Relaxed structures: amorphous In47Zn24Si23Ga6 oxide

A learned potential made each cell by melting and quenching, and DFT then relaxed it at 0 K.

A cell of the glass, with its volume free (Ga3In19O61Si9Zn10), relaxed in r2SCAN+rVV10:
102
Lattice="11.0039 0 0 0 11.0039 0 0 0 11.0039" pbc="T T T"
O 3.803 4.999 0.018
O 2.793 7.579 0.383
O 2.203 2.106 0.507
O 10.272 0.716 0.65
O 8.596 3.034 0.659
O 2.367 10.262 0.696
Ga 1.012 3.538 0.834
O 1.386 5.407 0.885
O 7.102 6.51 1.248
O 7.032 0.659 1.29
Zn 1.138 0.549 1.382
O 5.431 9.283 1.37
In 4.064 2.915 1.527
O 6.032 3.514 1.673
In 0.122 7.028 1.745
O 10.683 9.177 1.674
In 3.367 8.915 1.89
In 7.711 4.631 1.951
In 8.869 1.438 2.115
O 9.593 5.721 2.276
O 0.218 3.113 2.453
In 6.844 8.017 2.573
O 4.186 1.011 2.687
Zn 5.836 10.967 2.666
O 8.239 9.541 2.806
O 3.043 3.876 2.983
O 1.737 7.631 3.038
Si 9.843 9.607 2.978
O 1.654 0.875 3.304
O 8.429 3.059 3.394
Zn 10.024 4.287 3.422
O 10.001 0.151 3.539
Si 3.13 0.396 3.774
O 3.297 9.776 3.832
O 5.863 9.121 4.017
In 1.535 2.883 4.078
O 10.335 8.526 4.109
O 3.74 6.587 4.228
O 6.49 0.759 4.446
O 6.247 4.585 4.521
Si 2.167 7.032 4.499
O 8.05 7.199 4.483
In 4.22 4.585 4.565
Zn 7.332 10.093 4.819
O 1.043 5.911 4.91
In 7.179 2.737 5.063
Si 9.231 8.028 5.223
O 3.383 1.011 5.271
O 10.014 4.469 5.303
In 4.411 8.556 5.383
In 10.181 0.23 5.666
O 2.718 3.732 5.669
Zn 7.031 6.008 5.686
O 0.542 2.039 5.825
O 2.422 7.843 5.928
O 8.751 9.459 5.886
Zn 5.196 0.725 6.003
Si 10.846 5.676 6.009
O 8.69 1.631 6.163
O 10.038 7.064 6.259
O 5.896 7.463 6.342
O 5.951 2.29 6.76
O 0.48 10.259 6.847
In 2.424 2.053 6.888
O 4.632 10.102 6.913
In 10.059 3.068 6.96
O 7.794 4.842 6.997
O 0.185 5.002 7.452
Zn 2.698 7.066 7.786
Zn 7.358 1.732 7.914
O 4.315 6.001 8.074
Ga 5.74 7.182 8.13
Si 0.563 10.912 8.318
O 10.514 1.172 8.375
O 2.067 0.576 8.504
O 8.704 3.167 8.511
Si 4.364 9.745 8.496
O 3.139 2.865 8.599
Si 7.782 4.747 8.636
O 3.023 8.838 8.612
O 7.108 6.38 8.953
O 5.634 8.829 9.031
In 4.501 4.255 9.192
O 6.528 3.92 9.374
O 1.938 6.168 9.409
In 10.967 5.506 9.542
O 0.309 9.859 9.53
O 7.514 0.897 9.624
O 4.474 10.981 9.555
O 8.946 5.223 9.743
Ga 3.185 1.433 9.878
In 9.688 2.082 10.083
O 0.201 3.538 10.21
Zn 1.96 9.076 10.234
O 4.656 2.341 10.632
In 8.307 7.066 10.581
In 6.467 10.241 10.647
O 10.459 7.214 10.746
O 8.179 9.098 10.733
Si 2.592 6.043 10.927
Zn 9.949 9.795 10.902
In 6.692 2.395 10.956

A cell of the glass, with its volume free (Ga2In18O57Si9Zn9), relaxed in r2SCAN+rVV10:
95
Lattice="10.5897 0 0 0 10.5897 0 0 0 10.5897" pbc="T T T"
O 7.309 5.606 0.021
O 6.077 2.254 0.057
Zn 5.957 4.272 0.114
O 5.85 9.452 0.123
O 3.503 1.615 0.265
In 3.177 6.598 0.339
O 8.524 8.302 0.318
O 1.908 3.989 0.401
O 10.195 5.627 0.531
O 1.054 1.62 0.689
O 8.328 0.551 0.828
Si 2.375 2.506 1.057
O 3.247 8.533 1.152
Si 0.819 4.836 1.327
O 4.943 6.199 1.321
In 9.704 1.884 1.516
In 9.952 7.499 1.6
Zn 4.943 2.094 1.737
In 6.788 10.275 1.809
O 1.667 6.12 1.887
O 0.475 9.061 2.144
O 5.962 4.03 2.286
O 0.252 3.777 2.395
O 3.1 2.797 2.49
Si 3.617 9.055 2.626
Si 5.372 5.489 2.705
O 5.22 9.247 2.867
O 2.675 10.374 2.915
O 6.065 1.279 3.028
O 0.238 0.927 3.153
Si 1.057 10.126 3.185
O 8.645 2.402 3.315
O 6.535 6.403 3.419
O 9.63 6.786 3.479
O 8.014 9.477 3.599
Zn 6.833 2.958 3.673
O 4.14 5.268 3.74
Zn 2.41 6.39 3.679
O 3.25 8.031 3.841
Zn 8.001 0.723 4.34
In 10.545 2.753 4.251
In 6.392 8.327 4.366
In 3.282 3.58 4.537
In 8.234 5.614 4.471
O 0.924 9.474 4.713
O 1.681 5.13 4.855
In 9.729 8.391 4.946
O 1.756 2.406 5.225
O 7.155 4.032 5.351
O 9.835 4.467 5.448
Zn 2.833 8.965 5.526
O 6.445 0.316 5.606
O 9.38 1.639 5.676
O 7.99 7.347 5.654
O 4.707 2.44 5.758
O 3.526 0.191 5.852
Si 0.582 5.323 6.051
O 5.319 8.531 6.094
Si 5.014 0.866 6.173
O 0.082 6.856 6.333
O 8.99 9.829 6.487
Ga 2.201 1.308 6.588
Zn 5.713 3.908 6.765
O 2.721 7.608 6.822
Si 9.761 0.615 6.91
O 4.209 5.051 6.873
In 8.595 3.373 6.996
O 0.757 0.312 7.203
O 1.001 4.445 7.321
In 6.883 9.482 7.276
In 4.676 7.03 7.394
Zn 8.632 6.865 7.541
O 5.234 0.553 7.795
O 6.793 2.895 8.031
O 9.32 1.627 8.121
O 2.624 2.103 8.23
O 8.9 5.062 8.178
O 6.843 7.532 8.164
In 1.293 7.917 8.248
In 2.695 4.55 8.404
O 9.809 8.059 8.644
O 2.503 9.547 9.021
O 7.942 10.054 8.968
In 4.67 2.117 9.094
O 1.882 6.261 9.387
O 4.505 7.364 9.447
In 1.426 0.627 9.462
In 7.799 1.572 9.633
O 4.344 4.154 9.583
Si 9.173 9.212 9.665
Ga 8.868 4.838 10.001
Zn 4.072 9.314 10.041
O 10.402 10.133 10.038
In 6.488 7.487 10.27
O 9.015 3.1 10.503

A cell of the glass, with its volume free (Ga2In18O57Si9Zn9), relaxed in r2SCAN+rVV10:
95
Lattice="10.6075 0 0 0 10.6075 0 0 0 10.6075" pbc="T T T"
O 4.345 8.184 0.144
O 8.365 2.816 0.201
Si 0.058 10.546 0.302
In 4.503 1.222 0.381
Si 2.067 4.999 0.509
O 1.381 6.491 0.455
O 0.683 9.08 0.575
O 9.068 10.503 0.621
O 6.357 0.06 0.737
O 0.849 3.908 0.929
Zn 6.088 4.379 0.903
In 9.363 4.533 1.065
O 0.784 1.111 1.16
Zn 4.37 6.632 1.244
O 7.559 5.549 1.305
Si 7.468 7.186 1.329
O 3.286 10.323 1.273
O 3.279 5.105 1.61
Zn 0.168 7.467 1.708
In 7.864 1.028 1.933
O 3.444 2.283 1.882
O 8.782 7.807 2.029
In 5.055 9.351 2.01
O 6.102 7.507 2.15
Ga 2.229 0.944 2.404
O 6.067 3.424 2.652
O 8.618 2.903 2.899
O 10.103 5.299 2.9
O 3.743 7.916 3.069
In 3.971 3.77 3.229
O 5.81 0.265 3.285
O 8.793 0.094 3.491
O 0.364 8.056 3.487
In 0.474 3.65 3.592
Si 7.285 3.334 3.749
O 1.117 1.767 3.786
In 9.102 8.746 3.999
O 2.887 10.591 3.976
O 4.839 5.526 4.084
O 2.3 4.306 4.33
Si 4.321 7.037 4.327
In 2.03 8.775 4.262
Si 5.596 1.11 4.638
Zn 9.236 5.587 4.64
O 4.38 2.203 4.716
O 7.476 4.606 4.717
O 6.999 2.036 4.764
O 5.589 7.682 5.138
Zn 9.005 0.936 5.176
O 8.449 7.181 5.223
O 2.989 7.063 5.308
In 2.462 1.562 5.408
O 10.196 4.099 5.622
In 6.166 5.684 5.932
O 5.569 0.181 5.968
O 9.159 9.774 6.037
In 2.484 5.091 6.241
O 1.326 8.99 6.182
O 10.306 1.555 6.443
Zn 5.23 9.006 6.505
Si 0.097 3.107 6.836
O 1.758 3.141 6.768
O 4.465 5.038 6.969
In 8.246 8.184 7.036
O 2.436 0.544 7.236
Ga 2.405 7.93 7.268
O 1.42 6.346 7.533
In 0.255 10.18 7.511
O 4.486 2.254 7.735
O 7.09 6.472 7.664
O 4.19 7.943 7.655
Zn 5.991 0.7 7.791
O 6.651 9.189 8.047
Si 3.453 1.13 8.342
O 10.289 3.459 8.359
O 7.184 3.77 8.455
O 9.503 8.688 8.632
Zn 8.233 5.301 8.73
In 4.527 4.085 8.808
O 1.691 8.75 8.808
O 7.489 1.149 8.888
O 4.481 0.061 9.041
In 5.555 7.46 9.141
In 0.351 7.158 9.25
O 0.172 0.578 9.379
Si 7.319 2.614 9.567
O 2.769 1.756 9.675
O 2.554 4.428 9.679
In 0.912 2.596 9.815
In 7.78 9.769 9.787
O 9.549 5.79 9.938
O 5.26 5.556 10.142
O 5.787 2.782 10.311
O 7.285 7.804 10.424
Zn 2.663 9.091 10.43

A cell of the glass, with its volume free (Ga3In19O61Si9Zn10), relaxed in r2SCAN+rVV10:
102
Lattice="11.0796 0 0 0 11.0796 0 0 0 11.0796" pbc="T T T"
O 10.852 5.014 0.015
O 3.897 2.991 0.193
Zn 5.895 9.668 0.249
O 2.572 9.777 0.29
In 8.92 5.783 0.354
Zn 0.647 6.67 0.426
Ga 0.248 3.338 0.505
O 1.517 1.526 0.571
O 9.992 1.983 0.714
Si 5.377 6.706 0.908
In 5.604 2.2 0.963
Si 8.475 2.479 1.068
O 4.862 8.28 1.06
O 6.971 6.449 1.199
Si 10.526 9.316 1.342
O 8.649 4.023 1.632
O 0.565 8.117 1.633
O 9.084 8.921 1.922
O 7.621 1.607 2.147
O 4.441 6.059 2.092
In 2.137 9.691 2.296
O 0.139 10.468 2.295
O 0.513 3.477 2.358
O 5.922 3.83 2.465
In 0.411 1.401 2.553
O 4.859 1.45 2.812
In 7.345 5.328 2.985
O 9.278 6.204 3.041
O 2.303 0.577 3.17
Zn 4.213 7.629 3.376
In 4.307 4.504 3.606
In 10.11 4.27 3.659
O 2.501 8.351 3.748
Si 3.55 1.445 3.783
In 9.27 8.24 3.807
In 6.61 2.28 3.868
O 5.885 8.356 3.87
O 9.985 1.915 4.007
O 2.923 2.984 4.005
O 8.099 3.914 4.456
O 3.398 6.008 4.714
O 9.531 10.429 4.736
O 6.377 5.984 4.815
O 0.549 5.034 4.897
In 1.415 6.963 4.918
Si 9.213 0.921 5.031
O 4.1 0.864 5.153
Si 6.436 7.611 5.166
O 7.579 1.054 5.28
O 5.47 3.496 5.288
O 10.683 7.948 5.367
Zn 1.78 3.704 5.543
O 7.993 8.024 5.471
Ga 7.022 4.422 6.036
O 1.513 10.119 6.265
Zn 2.776 0.695 6.428
In 10.597 9.95 6.446
O 9.913 1.12 6.529
O 5.554 7.82 6.539
O 1.357 2.034 6.572
In 4.034 6.274 6.674
O 2.524 7.711 6.76
Ga 6.74 1.367 7.039
In 9.315 7.089 6.995
Zn 4.413 3.39 7.132
O 8.18 5.434 7.096
O 2.746 4.515 7.18
O 7.537 2.974 7.262
Si 2.451 9.256 7.289
O 3.751 10.208 7.342
Si 0.021 1.808 7.509
O 5.469 5.056 7.506
O 5.006 1.708 7.657
O 0.013 6.254 7.814
Zn 6.227 9.052 7.945
O 10.025 8.85 8.036
O 10.666 3.269 8.082
O 6.925 10.969 8.158
Zn 8.857 3.948 8.325
O 0.148 0.592 8.547
O 7.589 7.788 8.572
In 1.173 4.824 8.661
O 1.817 9.169 8.811
In 6.614 5.981 8.948
In 4.578 0.165 9.007
Zn 0.421 7.709 9.023
O 2.805 1.159 9.489
O 4.974 9.176 9.476
O 8.06 4.876 9.818
In 8.882 8.952 9.812
Zn 7.338 0.656 10.015
O 1.924 6.661 10.005
O 1.58 3.453 10.145
In 1.195 10.881 10.156
In 3.401 8.116 10.326
O 5.052 6.373 10.412
O 9.969 7.359 10.527
Si 2.62 2.287 10.661
O 7.501 2.391 10.82
O 5.438 0.478 10.884
O 10.569 9.917 10.898
O 7.686 10.097 10.892

A cell of the glass, with its volume free (Ga2In18O57Si9Zn9), relaxed in r2SCAN+rVV10:
95
Lattice="10.7183 0 0 0 10.7183 0 0 0 10.7183" pbc="T T T"
O 3.507 1.755 0.052
O 9.006 6.897 0.255
O 5.264 10.29 0.428
O 6.393 2.148 0.484
O 3.006 4.295 0.452
Si 9.818 5.487 0.468
In 7.535 0.212 0.88
O 3.49 7.839 0.857
Si 8.93 8.394 0.885
In 2.497 6.1 1.032
In 5.447 8.281 1.128
O 8.829 4.398 1.277
O 0.43 5.824 1.321
O 9.185 1.351 1.351
Zn 2.365 2.803 1.398
O 7.456 8.845 1.496
In 2.346 9.382 1.645
In 4.856 1.242 1.692
O 0.533 2.683 1.67
O 0.769 10.674 1.964
Si 10.591 1.315 2.169
O 9.662 8.339 2.366
O 6.628 0.702 2.818
Si 8.256 4.461 2.831
O 4.03 9.911 2.849
O 3.518 2.218 2.909
Zn 10.608 6.706 2.919
O 3.208 5.733 3.029
O 5.829 7.287 2.96
O 6.658 4.175 3.104
O 1.454 8.242 3.131
O 8.635 6.002 3.222
Zn 5.069 5.572 3.429
In 7.662 7.832 3.673
O 10.362 1.044 3.796
In 10.594 9.638 3.779
O 9.101 3.592 3.932
O 8.232 9.793 4.247
Si 7.034 0.182 4.306
O 0.495 5.912 4.495
In 2.296 6.861 4.494
Si 4.141 9.807 4.463
Ga 3.153 1.998 4.675
O 5.66 10.214 4.925
O 2.973 0.106 5.066
In 6.404 3.344 5.079
O 7.516 1.452 5.238
O 3.799 8.373 5.181
In 9.567 2.034 5.425
O 5.103 5.064 5.401
In 9.585 5.226 5.421
O 4.756 2.244 5.626
O 2.05 3.036 5.643
O 8.207 7.117 5.591
O 0.363 8.861 5.624
Zn 3.357 4.413 6.251
O 7.736 4.407 6.273
Zn 6.658 6.091 6.328
O 2.665 6.3 6.531
In 1.582 10.225 6.692
O 10.642 0.798 6.763
O 10.159 3.514 6.787
Ga 3.833 7.68 6.942
In 9.575 8.062 6.968
Zn 4.756 1.137 7.133
O 10.252 6.126 7.361
O 5.47 7.211 7.489
In 1.146 2.466 7.679
O 8.377 9.508 7.717
O 2.706 0.957 7.824
O 2.736 8.771 7.916
O 5.051 10.229 8.025
O 2.493 4.085 8.15
Zn 1.335 5.735 8.096
In 8.848 4.586 8.196
O 7.5 6.144 8.406
O 0.314 9.095 8.399
Zn 6.699 9.515 8.606
O 5.518 2.423 8.651
In 9.641 0.055 8.804
Si 6.057 6.605 8.963
Si 1.647 8.526 9.161
O 7.488 0.62 9.448
O 0.023 1.703 9.352
O 8.067 3.115 9.399
In 3.76 0.076 9.554
Si 6.815 2.138 9.625
In 4.039 3.673 9.564
O 5.097 5.483 9.558
O 1.62 6.987 9.614
O 10.215 4.69 9.847
O 6.192 7.952 9.868
O 2.085 9.66 10.259
Zn 9.792 2.757 10.654
O 9.291 9.614 10.651

A cell of the glass, with its volume free (Ga2In18O57Si9Zn9), relaxed in r2SCAN+rVV10:
95
Lattice="10.7009 0 0 0 10.7009 0 0 0 10.7009" pbc="T T T"
In 9.099 0.348 0.213
O 4.038 5.275 0.378
In 0.619 2.596 0.456
In 8.372 4.241 0.795
In 4.713 7.259 0.778
In 5.299 2.656 0.938
O 4.588 9.353 0.997
Zn 2.6 10.163 1.047
O 0.454 0.564 1.125
O 6.335 0.692 1.054
O 6.752 7.05 1.271
O 1.452 8.619 1.261
O 9.963 3.509 1.823
O 9.226 7.39 2.074
O 3.527 0.848 2.194
O 8.671 0.481 2.271
Zn 3.172 5.207 2.257
O 4.013 3.409 2.411
Si 7.12 0.881 2.506
Si 7.783 6.819 2.535
O 1.57 2.549 2.744
O 6.895 2.475 2.718
O 7.894 5.181 2.693
O 1.399 5.795 2.67
O 4.269 6.704 2.77
In 0.454 7.705 2.821
Zn 4.592 10.012 2.877
Si 3.148 2.187 3.088
In 10.649 0.876 3.274
In 0.362 4.206 3.358
O 6.381 10.649 3.6
Zn 8.135 3.494 3.8
O 7.124 7.532 3.852
O 10.344 9.623 3.987
O 9.784 2.489 4.398
O 1.802 7.909 4.448
O 1.801 0.606 4.553
O 4.26 9.269 4.62
O 3.548 2.23 4.66
In 3.888 7.143 4.735
O 9.545 7.377 4.984
O 10.348 5.044 5.068
In 6.396 9.189 5.105
O 7.4 4.424 5.389
Si 9.811 8.95 5.371
In 7.699 6.499 5.619
In 2.122 9.575 5.685
Si 2.345 1.677 5.78
O 2.713 5.96 5.955
In 0.75 6.612 5.959
O 8.474 9.635 5.987
O 1.731 3.173 6.11
O 5.717 7.245 6.082
In 10.356 3.432 6.294
O 0.285 8.749 6.515
Si 6.648 3.808 6.712
O 1.056 0.786 6.774
Zn 3.282 4.35 6.764
O 6.898 2.179 6.934
O 5.131 4.111 6.87
O 3.409 1.193 6.977
O 6.172 9.738 7.106
In 5.361 0.869 7.324
O 3.21 8.78 7.28
O 8.211 7.247 7.587
O 9.7 2.122 7.692
O 10.548 5.311 7.687
O 7.704 4.348 7.902
Zn 5.394 7.988 7.891
Si 0.222 1.096 8.118
In 8.17 9.421 8.161
Ga 8.87 5.738 8.389
O 2.921 4.797 8.62
Si 2.811 8.433 8.806
O 10.231 10.482 8.765
In 7.867 2.411 8.913
O 1.429 7.526 9.001
Zn 3.015 1.138 9.108
Zn 1.158 5.582 9.076
O 1.215 1.808 9.207
O 4.837 0.568 9.305
O 7.546 0.38 9.375
O 4.102 7.658 9.406
O 6.573 8.59 9.55
O 2.391 9.825 9.643
Si 3.132 4.302 10.134
O 8.916 5.813 10.196
In 0.443 8.976 10.183
O 3.645 2.764 10.314
O 9.314 2.392 10.385
O 9.124 8.985 10.351
Ga 5.84 10.149 10.358
O 6.757 3.453 10.46
Zn 7.976 7.507 10.584
O 1.555 4.405 10.686
